Relaxed structures from a DFT study of these cases:
- an O vacancy near the interface of amorphous Al2O3 on amorphous InGaZn4O7
- an O vacancy with added H and F near the interface of amorphous Al2O3 on amorphous InGaZn4O7

They can include metastable forms and reference structures, such as a clean host or a free molecule. Learned potentials proposed many of the starting structures, and made any amorphous part.

A periodic cell (Al52FGa11HIn11O154Zn44, charge +1, net moment 1 μB), relaxed in r2SCAN:
274
Lattice="11 0 0 0 11 0 0 0 25.5228" pbc="T T T"
O 2.188 0.321 0.011
Al 3.63 1.352 0.056
Zn 3.584 4.398 0.05
Zn 0.562 1.328 0.199
O 5.537 3.908 0.173
O 8.564 7.746 0.176
Al 10.692 4.578 0.359
Zn 2.259 6.962 0.373
Zn 10.522 7.9 0.43
Zn 5.097 8.633 0.388
Ga 6.65 0.498 0.524
O 7.009 9.727 0.591
In 7.561 5.81 0.663
O 3.216 8.837 0.793
Zn 8.621 2.307 1.421
O 2.997 5.598 1.445
O 6.017 7.194 1.439
O 3.966 1.874 1.713
O 10.427 1.557 1.829
O 6.88 1.363 2.131
O 7.766 3.985 2.065
O 0.879 7.601 2.091
In 7.751 8.446 2.128
O 10.857 4.47 2.15
In 5.712 3.195 2.276
Zn 4.465 6.517 2.387
Zn 1.361 5.697 2.583
O 8.709 6.601 2.577
Zn 2.369 8.89 2.621
Zn 10.695 10.893 2.776
O 9.543 9.353 2.97
O 1.67 10.678 3.038
Ga 3.058 0.954 3.051
Zn 0.333 2.771 3.17
O 4.868 4.871 3.323
Zn 10.483 7.664 3.512
In 8.948 4.812 3.64
O 3.799 7.907 3.627
O 6.96 9.585 3.661
O 2.159 2.419 3.817
O 4.397 10.981 3.84
Zn 6.311 0.624 3.863
O 5.494 2.511 4.385
Zn 5.272 8.953 4.435
O 1.951 5.459 4.453
Ga 8.653 10.008 4.618
O 10.198 3.361 4.712
In 3.43 3.837 4.662
O 10.288 0.163 4.788
Zn 5.745 5.743 4.822
O 0.936 8.386 4.844
O 9.958 6.316 5.05
Zn 2.612 7.294 5.075
Zn 1.065 10.342 5.094
O 7.568 5.008 5.275
O 7.675 0.435 5.368
O 6.354 7.376 5.561
Zn 4.282 0.499 5.721
In 0.377 4.818 5.75
O 8.911 8.648 5.848
Zn 9.425 1.571 5.908
Ga 8.13 6.852 5.908
O 4.647 4.661 6.093
O 2.418 0.202 6.192
In 6.447 3.24 6.176
O 5.082 9.748 6.209
In 10.772 7.952 6.577
O 1.822 3.561 6.656
O 3.254 7.716 6.842
Zn 6.648 10.793 6.916
O 5.392 1.455 7.045
Zn 1.504 1.632 7.007
O 8.197 2.476 7.143
Zn 5.312 8.121 7.21
O 0.57 6.153 7.435
Zn 2.788 9.586 7.428
O 10.692 1.465 7.594
O 0.784 9.4 7.593
O 8.711 6.84 7.737
Zn 4.673 5.117 7.971
O 6.237 4.033 8.222
Zn 2.322 6.799 8.235
Zn 9.696 2.864 8.536
Ga 1.967 3.818 8.513
O 5.593 6.762 8.528
O 6.766 9.666 8.475
Zn 4.22 1.179 8.566
Zn 0.021 10.823 8.621
Zn 6.975 2.323 8.763
Zn 7.298 5.612 8.831
O 2.539 2.094 8.871
Zn 10.243 5.704 8.93
O 3.85 10.29 8.928
O 3.107 5.112 9.113
In 8.339 8.48 9.084
O 0.394 3.989 9.427
O 8.784 4.464 9.358
O 9.485 10.106 9.697
O 5.659 1.418 9.938
O 2.42 7.673 9.902
O 8.548 2.03 10.061
Zn 5.696 10.266 10.084
O 1.146 10.944 10.238
O 10.44 7.094 10.272
O 7.52 7.096 10.419
Zn 5.525 7.336 10.356
In 2.831 9.6 10.674
Ga 8.548 0.359 10.805
In 2.089 1.686 10.948
Ga 8.398 3.649 11.093
Ga 1.084 7.24 11.058
Zn 3.44 5.129 11.164
O 4.776 8.86 11.259
Ga 5.359 2.508 11.371
O 6.59 3.9 11.392
Zn 0.373 4.392 11.385
Zn 10.772 9.932 11.364
O 7.102 10.5 11.436
O 3.644 3.186 11.454
Zn 8.974 6.923 11.717
O 3.434 0.31 11.819
O 9.557 4.885 11.874
O 4.923 6.19 11.912
O 1.185 8.794 12.037
O 1.692 5.748 12.054
O 9.778 0.365 12.161
O 0.677 2.641 12.158
O 9.38 8.618 12.653
Zn 6.448 5.303 12.761
O 8.394 2.513 12.902
Zn 4.741 7.896 12.988
Zn 7.738 9.562 12.975
Ga 10.151 1.923 13.099
O 5.51 1.708 13.184
H 4.737 4.651 13.244
Al 4.014 0.525 13.429
O 7.941 6.239 13.599
Zn 0.004 8.586 13.681
Zn 9.597 5.25 13.817
O 3.019 7.528 13.871
Zn 4.197 3.238 13.989
Al 1.969 6.085 13.998
Ga 7.169 1.874 14.097
O 6.398 8.433 14.101
Zn 1.465 2.685 14.16
O 2.627 4.412 14.237
O 0.193 6.668 14.207
O 3.095 1.659 14.307
O 4.221 9.993 14.347
O 0.126 1.22 14.435
O 10.501 3.724 14.411
F 6.585 4.078 14.547
O 7.203 10.848 14.553
O 1.235 9.615 14.836
Al 7.58 7.337 14.973
Al 2.853 8.903 14.956
Al 5.799 9.83 15.255
Al 0.344 10.973 15.569
O 7.831 1.885 15.845
O 9.088 7.775 15.842
O 4.68 3.233 16.017
O 4.336 5.66 15.986
O 1.81 6.029 15.966
Al 0.163 6.729 16.036
O 9.686 10.373 15.972
Al 8.136 0.173 16.076
Al 10.741 3.772 16.13
Al 2.912 4.463 16.124
Al 5.921 4.792 16.13
O 6.744 6.433 16.197
O 1.475 3.254 16.265
O 5.353 0.18 16.547
O 10.133 5.418 16.62
O 3.21 8.407 16.597
O 6.496 8.977 16.671
Al 9.733 8.926 17.003
O 0.882 0.533 17.066
Al 4.851 1.816 17.07
O 7.413 4.215 17.069
O 0.349 8.191 17.079
O 9.845 2.893 17.294
Al 3.536 6.487 17.402
Al 1.614 1.99 17.53
Al 7.962 2.565 17.569
Al 8.629 5.361 17.62
O 7.736 0.04 17.799
Al 6.443 7.474 17.77
O 3.301 1.546 17.902
O 3.08 4.705 17.908
Al 1.941 8.646 17.851
Al 6.089 10.275 18.004
O 6.148 2.37 18.193
O 5.062 6.52 18.403
O 7.817 6.63 18.553
O 2.453 7.185 18.63
O 9.479 9.432 18.686
O 2.248 10.05 18.833
O 1.109 2.926 18.936
O 5.925 8.814 19.032
O 8.776 1.924 19.143
Al 10.211 3.073 19.146
Al 3.347 0.373 19.25
O 9.211 4.597 19.166
O 5.108 0.157 19.34
Al 8.952 0.155 19.283
Al 2.515 4.175 19.475
Al 5.747 3.106 19.731
O 3.945 3.101 20.099
O 6.471 4.701 20.065
O 1.151 5.285 20.072
Al 5.206 5.94 20.072
O 0.746 8.415 20.126
Al 10.016 8.514 20.083
Al 8.183 5.642 20.19
O 10.684 0.259 20.268
Al 2.042 6.953 20.339
Al 1.203 10.15 20.42
O 9.333 7.013 20.489
O 3.585 5.583 20.632
Al 5.032 8.655 20.567
O 7.758 10.79 20.581
O 2.458 0.439 20.789
Al 6.117 0.357 20.901
O 10.558 3.023 20.971
O 3.307 8.343 20.981
O 5.915 2.084 21.159
O 5.868 7.174 21.173
Al 0.592 4.363 21.439
Al 10.759 1.421 21.695
O 9.551 9.2 21.668
O 5.298 9.985 21.668
Al 4.253 2.641 21.854
O 2.211 3.755 22.057
O 8.378 5.56 22.053
O 1.839 6.638 22.145
Al 9.04 7.304 22.215
Al 8.41 10.475 22.251
O 0.968 10.071 22.358
O 9.242 1.122 22.537
Al 3.301 5.34 22.515
Al 2.365 0.321 22.586
O 3.974 1.149 22.775
O 4.727 4.092 22.815
Al 2.977 8.076 22.756
O 6.837 0.327 22.997
O 1.082 1.611 22.959
O 10.802 4.816 22.975
O 7.636 7.964 23.001
Al 5.982 7.231 23.081
O 4.221 6.838 23.153
O 10.447 7.497 23.299
O 7.565 3.382 23.402
Al 8.972 4.578 23.354
Al 10.628 9.318 23.384
Al 5.074 10.564 23.401
O 3.264 9.851 23.501
Al 7.905 1.662 23.559
Al 0.83 6.355 23.671
Al 1.663 3.265 23.79
O 8.972 9.95 23.918
Al 6.052 4.226 23.999
O 2.295 5.095 24.098
O 5.759 8.871 24.105
O 6.543 5.892 24.206
O 1.948 7.867 24.236
Al 7.705 8.89 24.569
O 3.045 2.74 24.766
Al 2.132 9.573 25.026
O 5.056 0.412 25.097
O 0.412 3.162 25.12
O 9.083 4.729 25.137
O 0.308 9.546 25.097
O 8.018 1.474 25.285
O 0.354 6.144 25.44

A periodic cell (Al52FGa11HIn11O154Zn44, charge +2), relaxed in r2SCAN:
274
Lattice="11 0 0 0 11 0 0 0 25.5228" pbc="T T T"
O 2.201 0.315 0.026
Al 3.641 1.347 0.055
Zn 3.598 4.387 0.052
Zn 0.57 1.317 0.196
O 5.546 3.892 0.17
O 8.579 7.745 0.187
Al 10.7 4.571 0.359
Zn 2.291 6.942 0.35
Zn 10.538 7.894 0.424
Zn 5.111 8.633 0.388
Ga 6.662 0.492 0.527
O 7.02 9.721 0.599
In 7.573 5.809 0.657
O 3.228 8.826 0.792
Zn 8.635 2.304 1.415
O 3.008 5.59 1.447
O 6.031 7.19 1.443
O 3.981 1.866 1.716
O 10.435 1.548 1.832
O 6.897 1.352 2.139
O 7.775 3.981 2.059
O 0.88 7.596 2.096
In 7.758 8.441 2.136
O 10.861 4.463 2.153
In 5.728 3.18 2.264
Zn 4.478 6.509 2.38
Zn 1.364 5.694 2.567
O 8.722 6.599 2.593
Zn 2.371 8.875 2.606
Zn 10.684 10.884 2.772
Ga 3.071 0.942 3.042
O 9.544 9.342 2.999
O 1.676 10.67 3.03
Zn 0.342 2.763 3.167
O 4.882 4.853 3.31
Zn 10.483 7.646 3.501
In 8.957 4.799 3.632
O 3.804 7.897 3.623
O 6.968 9.578 3.676
O 2.167 2.398 3.824
O 4.406 10.97 3.849
Zn 6.335 0.613 3.871
O 5.503 2.489 4.391
O 1.952 5.449 4.445
Zn 5.258 8.974 4.41
In 3.438 3.832 4.633
Ga 8.661 9.987 4.646
O 10.206 3.357 4.71
O 10.297 0.153 4.8
Zn 5.771 5.722 4.798
O 0.956 8.398 4.841
Zn 1.102 10.358 5.039
O 9.959 6.327 5.066
Zn 2.615 7.277 5.058
O 7.583 4.988 5.278
O 7.671 0.397 5.413
O 6.378 7.357 5.535
Zn 4.299 0.498 5.723
In 0.378 4.815 5.74
Zn 9.422 1.548 5.915
Ga 8.151 6.835 5.913
O 8.916 8.649 5.913
O 4.649 4.653 6.073
O 2.427 0.184 6.205
In 6.456 3.224 6.162
O 5.06 9.716 6.223
In 10.809 7.973 6.564
O 1.809 3.545 6.655
O 3.247 7.68 6.839
Zn 6.639 10.717 6.947
Zn 1.487 1.618 6.982
O 5.413 1.419 7.072
O 8.205 2.475 7.138
Zn 5.283 8.026 7.118
O 0.56 6.151 7.431
Zn 2.826 9.572 7.416
O 10.691 1.436 7.606
O 0.831 9.327 7.697
O 8.665 6.795 7.763
Zn 4.638 5.058 7.954
O 6.211 3.996 8.212
Zn 2.292 6.802 8.241
Zn 9.681 2.844 8.527
Ga 1.937 3.798 8.503
O 5.574 6.712 8.495
O 6.759 9.62 8.546
Zn 4.2 1.176 8.562
Zn 0.03 10.8 8.624
Zn 6.951 2.28 8.731
Zn 7.272 5.569 8.804
O 2.532 2.089 8.886
Zn 10.214 5.692 8.892
O 3.863 10.275 8.957
O 3.087 5.088 9.113
In 8.376 8.445 9.095
O 0.363 3.985 9.407
O 8.764 4.45 9.352
O 9.472 10.105 9.711
O 2.443 7.616 9.938
O 5.631 1.437 9.957
O 8.509 2.017 10.053
Zn 5.678 10.334 10.108
O 10.402 7.102 10.236
Zn 5.551 7.558 10.158
O 1.144 10.95 10.25
O 7.456 7.083 10.464
In 2.802 9.581 10.665
Ga 8.528 0.353 10.811
In 2.105 1.677 10.961
Ga 1.042 7.242 11.043
Ga 8.373 3.637 11.065
Zn 3.326 5.081 11.118
O 4.758 8.793 11.283
Ga 5.348 2.53 11.39
O 6.563 3.945 11.375
Zn 0.325 4.375 11.355
Zn 10.765 9.979 11.379
O 3.64 3.19 11.504
O 7.062 10.542 11.482
Zn 8.985 6.941 11.709
O 3.449 0.277 11.812
O 9.517 4.886 11.86
O 1.635 5.739 12.04
O 1.167 8.798 12.011
O 0.69 2.65 12.149
O 9.757 0.408 12.166
O 4.747 5.949 12.382
O 9.381 8.651 12.61
Zn 6.632 5.372 12.671
O 8.37 2.543 12.917
Zn 4.729 7.967 13.032
Zn 7.72 9.526 12.961
Ga 10.152 1.968 13.112
O 5.5 1.702 13.199
H 4.307 5.627 13.194
Al 3.998 0.492 13.431
O 8.002 6.282 13.629
Zn 10.996 8.628 13.663
Zn 9.641 5.272 13.799
O 2.981 7.524 13.864
Ga 7.196 1.716 14.041
Al 1.911 6.077 13.983
Zn 1.508 2.705 14.127
O 0.141 6.708 14.145
O 6.403 8.422 14.112
Zn 4.248 3.133 14.169
O 2.776 4.46 14.18
O 3.066 1.586 14.338
O 4.228 9.954 14.344
O 0.133 1.237 14.423
O 10.543 3.735 14.366
F 6.155 4.326 14.379
O 7.218 10.808 14.554
O 1.231 9.623 14.826
Al 7.594 7.354 15.008
Al 2.831 8.882 14.972
Al 5.797 9.819 15.282
Al 0.354 10.995 15.56
O 7.813 1.871 15.811
O 9.131 7.777 15.848
O 1.691 5.986 15.873
O 4.296 5.717 16.005
Al 0.072 6.765 15.987
O 9.697 10.38 15.972
Al 8.145 0.167 16.093
O 4.722 3.249 16.098
Al 10.757 3.786 16.098
Al 2.858 4.545 16.109
Al 5.874 4.838 16.136
O 1.498 3.263 16.219
O 6.733 6.457 16.212
O 5.368 0.175 16.551
O 10.092 5.414 16.566
O 3.203 8.39 16.606
O 6.535 8.978 16.679
O 7.408 4.214 16.978
Al 9.756 8.947 17.019
O 0.901 0.546 17.054
Al 4.887 1.814 17.117
O 0.358 8.188 17.074
O 9.852 2.898 17.249
Al 1.644 2.002 17.5
Al 7.978 2.577 17.54
Al 3.587 6.503 17.471
Al 8.613 5.349 17.592
O 7.747 0.037 17.806
Al 6.466 7.481 17.797
O 3.318 1.548 17.907
O 3.046 4.747 17.894
Al 1.936 8.642 17.866
Al 6.105 10.279 18.023
O 6.196 2.374 18.216
O 5.104 6.498 18.432
O 7.84 6.625 18.546
O 2.475 7.197 18.653
O 9.489 9.435 18.694
O 2.252 10.054 18.832
O 1.121 2.942 18.897
O 5.921 8.812 19.035
O 8.809 1.922 19.111
Al 10.234 3.07 19.119
O 9.208 4.581 19.128
O 5.118 0.167 19.339
Al 8.97 0.161 19.291
Al 3.352 0.373 19.253
Al 2.521 4.182 19.464
Al 5.771 3.11 19.748
O 3.961 3.119 20.083
O 6.501 4.702 20.077
O 1.165 5.284 20.078
Al 5.231 5.932 20.111
O 0.757 8.415 20.12
Al 10.027 8.511 20.088
Al 8.214 5.63 20.184
O 10.692 0.256 20.272
Al 2.052 6.954 20.356
Al 1.211 10.151 20.424
O 9.352 7.004 20.487
O 3.599 5.591 20.641
Al 5.036 8.655 20.58
O 7.766 10.799 20.579
O 2.464 0.443 20.791
Al 6.125 0.366 20.915
O 10.58 3.02 20.948
O 3.312 8.346 20.991
O 5.91 2.089 21.172
O 5.881 7.183 21.19
Al 0.612 4.352 21.441
Al 10.766 1.424 21.692
O 9.555 9.194 21.669
O 5.3 9.991 21.669
Al 4.234 2.651 21.854
O 8.402 5.549 22.048
O 2.235 3.742 22.06
O 1.848 6.634 22.153
Al 9.05 7.296 22.216
Al 8.421 10.477 22.251
O 0.978 10.065 22.358
O 9.249 1.127 22.534
Al 3.314 5.343 22.525
Al 2.371 0.32 22.589
O 3.976 1.154 22.779
O 4.736 4.098 22.814
Al 2.985 8.08 22.765
O 6.845 0.328 22.992
O 1.085 1.609 22.961
O 10.822 4.798 22.979
O 7.652 7.95 23.016
Al 5.992 7.233 23.096
O 4.229 6.842 23.165
O 10.456 7.492 23.301
O 7.575 3.38 23.403
Al 8.986 4.569 23.354
Al 10.638 9.315 23.386
Al 5.081 10.567 23.404
O 3.272 9.852 23.508
Al 7.912 1.661 23.56
Al 0.837 6.349 23.673
Al 1.667 3.26 23.796
O 8.982 9.951 23.918
Al 6.062 4.22 23.997
O 2.305 5.092 24.102
O 5.773 8.874 24.107
O 6.549 5.887 24.213
O 1.951 7.868 24.239
Al 7.721 8.888 24.574
O 3.049 2.735 24.771
Al 2.141 9.57 25.031
O 5.068 0.41 25.1
O 0.419 3.153 25.127
O 9.095 4.728 25.136
O 0.316 9.548 25.101
O 8.026 1.47 25.286
O 0.368 6.136 25.444

A periodic cell (Al52FGa11HIn11O154Zn44), relaxed in r2SCAN:
274
Lattice="11 0 0 0 11 0 0 0 25.5228" pbc="T T T"
O 2.184 0.315 0.01
Al 3.626 1.343 0.068
Zn 3.578 4.392 0.054
Zn 0.559 1.316 0.224
O 5.532 3.895 0.174
O 8.563 7.739 0.174
Al 10.697 4.565 0.363
Zn 2.245 6.975 0.397
Zn 10.519 7.894 0.438
Zn 5.092 8.629 0.396
Ga 6.649 0.496 0.526
O 7.01 9.726 0.588
In 7.564 5.804 0.672
O 3.211 8.838 0.798
Zn 8.616 2.305 1.435
O 2.992 5.596 1.444
O 6.013 7.191 1.44
O 3.954 1.874 1.72
O 10.42 1.556 1.84
O 6.87 1.371 2.128
O 7.758 3.984 2.073
O 0.874 7.602 2.086
In 7.75 8.445 2.128
O 10.856 4.466 2.152
In 5.696 3.198 2.284
Zn 4.455 6.522 2.392
Zn 1.354 5.697 2.588
O 8.698 6.595 2.566
Zn 2.357 8.907 2.635
Zn 10.723 10.892 2.803
O 9.542 9.362 2.948
O 1.671 10.685 3.036
Ga 3.044 0.957 3.07
Zn 0.325 2.771 3.18
O 4.855 4.876 3.324
Zn 10.48 7.681 3.524
In 8.937 4.818 3.65
O 3.791 7.918 3.62
O 6.952 9.606 3.636
O 2.153 2.438 3.815
O 4.398 10.991 3.837
Zn 6.301 0.641 3.865
O 5.486 2.525 4.39
Zn 5.266 8.974 4.422
O 1.947 5.476 4.451
Ga 8.639 10.031 4.593
O 10.188 3.366 4.715
In 3.416 3.848 4.683
O 10.273 0.176 4.785
Zn 5.73 5.752 4.823
O 0.908 8.377 4.843
O 9.95 6.306 5.037
Zn 2.594 7.318 5.071
Zn 0.992 10.32 5.242
O 7.672 0.461 5.348
O 7.556 5.025 5.281
O 6.341 7.396 5.526
Zn 4.292 0.521 5.724
In 0.371 4.832 5.75
O 8.903 8.648 5.782
Zn 9.42 1.598 5.904
Ga 8.108 6.874 5.903
O 4.642 4.679 6.099
O 2.433 0.249 6.175
In 6.441 3.256 6.19
O 5.117 9.785 6.189
O 1.836 3.6 6.643
In 10.727 7.941 6.594
O 3.244 7.78 6.822
Zn 6.668 10.838 6.921
O 5.393 1.484 7.049
Zn 1.526 1.67 7.011
O 8.181 2.475 7.149
Zn 5.321 8.172 7.193
O 0.574 6.172 7.432
O 0.728 9.533 7.418
Zn 2.773 9.63 7.44
O 10.701 1.52 7.566
O 8.751 6.908 7.715
Zn 4.682 5.144 7.982
O 6.243 4.064 8.222
Zn 2.348 6.817 8.206
Zn 9.688 2.892 8.526
Ga 1.972 3.861 8.509
O 5.608 6.802 8.477
O 6.786 9.696 8.461
Zn 4.229 1.225 8.583
Zn 0.019 10.878 8.604
O 2.536 2.131 8.844
Zn 6.966 2.361 8.8
Zn 7.294 5.648 8.863
Zn 10.237 5.728 8.94
O 3.84 10.339 8.908
O 3.102 5.165 9.096
In 8.358 8.528 9.124
O 8.782 4.486 9.339
O 0.397 4.019 9.419
O 9.519 10.156 9.689
O 2.33 7.801 9.809
O 5.656 1.434 9.965
O 8.56 2.051 10.05
Zn 5.72 10.313 10.08
O 1.161 10.988 10.203
O 10.403 7.147 10.254
Zn 5.51 7.404 10.303
O 7.517 7.116 10.39
In 2.847 9.661 10.683
Ga 8.575 0.398 10.834
In 2.089 1.73 10.94
Ga 1.064 7.293 11.008
Ga 8.387 3.662 11.099
Zn 3.469 5.134 11.195
O 4.774 8.946 11.235
O 6.581 3.922 11.342
Ga 5.353 2.526 11.424
O 3.631 3.202 11.39
Zn 0.373 4.418 11.381
Zn 10.8 9.985 11.354
O 7.17 10.439 11.389
Zn 8.935 6.953 11.736
O 9.554 4.907 11.849
O 4.9 6.272 11.769
O 3.385 0.359 11.877
O 1.676 5.8 11.999
O 1.185 8.823 12.027
O 9.826 0.409 12.163
O 0.681 2.676 12.17
Zn 6.322 5.315 12.737
O 9.364 8.649 12.658
O 8.375 2.492 12.849
Zn 4.724 7.883 12.927
Zn 7.723 9.596 13.015
Ga 10.143 1.971 13.136
O 5.575 1.657 13.163
Al 4.056 0.571 13.461
H 5.002 4.553 13.463
O 7.893 6.257 13.549
Zn 10.997 8.604 13.656
Zn 9.502 5.215 13.792
O 3.002 7.524 13.845
Al 1.901 6.112 13.931
Zn 1.518 2.661 14.115
Zn 4.216 3.341 14.112
O 6.35 8.389 14.102
Ga 7.138 2.105 14.16
O 2.492 4.443 14.237
O 0.126 6.661 14.153
O 0.166 1.223 14.43
O 3.166 1.709 14.378
O 10.362 3.67 14.398
O 4.213 10.005 14.356
F 6.942 4.024 14.628
O 7.194 10.767 14.593
O 1.235 9.594 14.848
Al 2.864 8.891 14.941
Al 7.548 7.307 14.962
Al 5.795 9.782 15.26
Al 0.358 10.97 15.566
O 9.1 7.738 15.841
O 7.872 1.852 15.861
O 1.724 6.119 15.947
O 5.017 3.096 15.966
O 4.301 5.535 16.013
Al 0.045 6.757 15.983
O 9.702 10.36 15.976
Al 8.136 0.141 16.05
Al 10.671 3.727 16.099
Al 2.682 4.596 16.094
Al 5.957 4.701 16.128
O 6.736 6.367 16.186
O 1.407 3.268 16.26
O 5.351 0.097 16.582
O 10.101 5.383 16.595
O 3.236 8.378 16.583
O 6.509 8.9 16.677
Al 9.723 8.92 17.009
O 0.9 0.544 17.058
Al 4.915 1.755 17.072
O 0.329 8.178 17.086
O 7.412 4.172 17.167
O 9.837 2.872 17.322
Al 3.579 6.449 17.431
Al 1.636 2 17.509
Al 7.965 2.511 17.595
Al 8.65 5.303 17.653
Al 6.463 7.411 17.767
Al 1.947 8.605 17.814
O 7.748 10.992 17.791
O 3.328 1.542 17.882
O 2.995 4.695 17.882
Al 6.105 10.206 18.003
O 6.179 2.281 18.252
O 5.09 6.452 18.417
O 7.84 6.592 18.559
O 2.487 7.176 18.638
O 9.477 9.403 18.7
O 2.233 10.016 18.807
O 1.126 2.892 18.945
O 5.939 8.755 19.042
Al 3.34 0.336 19.212
O 8.791 1.885 19.166
Al 10.226 3.036 19.156
O 9.251 4.575 19.206
O 5.093 0.086 19.34
Al 8.95 0.119 19.285
Al 2.504 4.149 19.466
Al 5.763 3.083 19.743
O 3.957 3.107 20.09
O 6.491 4.674 20.098
O 1.16 5.266 20.083
Al 5.223 5.91 20.1
O 0.752 8.383 20.143
Al 10.024 8.49 20.093
Al 8.201 5.615 20.207
O 10.69 0.225 20.27
Al 2.054 6.937 20.343
Al 1.21 10.121 20.405
O 9.333 6.996 20.504
O 3.593 5.576 20.641
Al 5.039 8.635 20.574
O 7.749 10.766 20.585
O 2.468 0.406 20.769
Al 6.101 0.33 20.88
O 10.576 2.99 20.979
O 3.313 8.332 20.99
O 5.9 2.052 21.167
O 5.873 7.154 21.192
Al 0.6 4.337 21.444
Al 10.764 1.387 21.697
O 9.551 9.184 21.674
O 5.31 9.962 21.68
Al 4.239 2.631 21.851
O 2.226 3.729 22.059
O 8.385 5.546 22.071
O 1.846 6.622 22.151
Al 9.04 7.29 22.228
Al 8.403 10.457 22.256
O 0.972 10.054 22.355
O 9.242 1.103 22.536
Al 3.305 5.326 22.52
Al 2.37 0.3 22.572
O 3.97 1.135 22.77
O 4.733 4.079 22.814
Al 2.981 8.062 22.764
O 6.843 0.306 23.023
O 1.089 1.589 22.955
O 10.809 4.793 22.978
O 7.636 7.955 23.009
Al 5.983 7.219 23.095
O 4.223 6.823 23.165
O 10.452 7.481 23.301
O 7.568 3.365 23.407
Al 8.979 4.558 23.364
Al 10.632 9.303 23.382
Al 5.077 10.556 23.406
O 3.267 9.838 23.503
Al 7.91 1.644 23.567
Al 0.838 6.341 23.677
Al 1.666 3.243 23.793
O 8.978 9.936 23.922
Al 6.054 4.211 24.003
O 2.293 5.076 24.096
O 5.757 8.856 24.114
O 6.547 5.877 24.213
O 1.951 7.854 24.241
Al 7.705 8.886 24.574
O 3.051 2.729 24.766
Al 2.132 9.567 25.026
O 5.051 0.406 25.102
O 0.415 3.146 25.123
O 9.086 4.714 25.145
O 0.31 9.534 25.094
O 8.027 1.467 25.293
O 0.353 6.132 25.441
